Relaxed crystal structures

CuGeBO4 (I-4), relaxed in r2SCAN:
{"group": "I-4", "cell": {"a": 4.599, "c": 7.031}, "sites": [["Ge", "2a", 0, 0, 0], ["Cu", "2b", 0, 0, 0.5], ["B", "2c", 0, 0.5, 0.25], ["O", "8g", 0.1563, 0.2843, 0.1332]]}

CuSiBO4 (I-4), relaxed in r2SCAN:
{"group": "I-4", "cell": {"a": 4.474, "c": 6.976}, "sites": [["Si", "2a", 0, 0, 0], ["Cu", "2b", 0, 0, 0.5], ["B", "2c", 0, 0.5, 0.25], ["O", "8g", 0.1405, 0.2694, 0.1294]]}
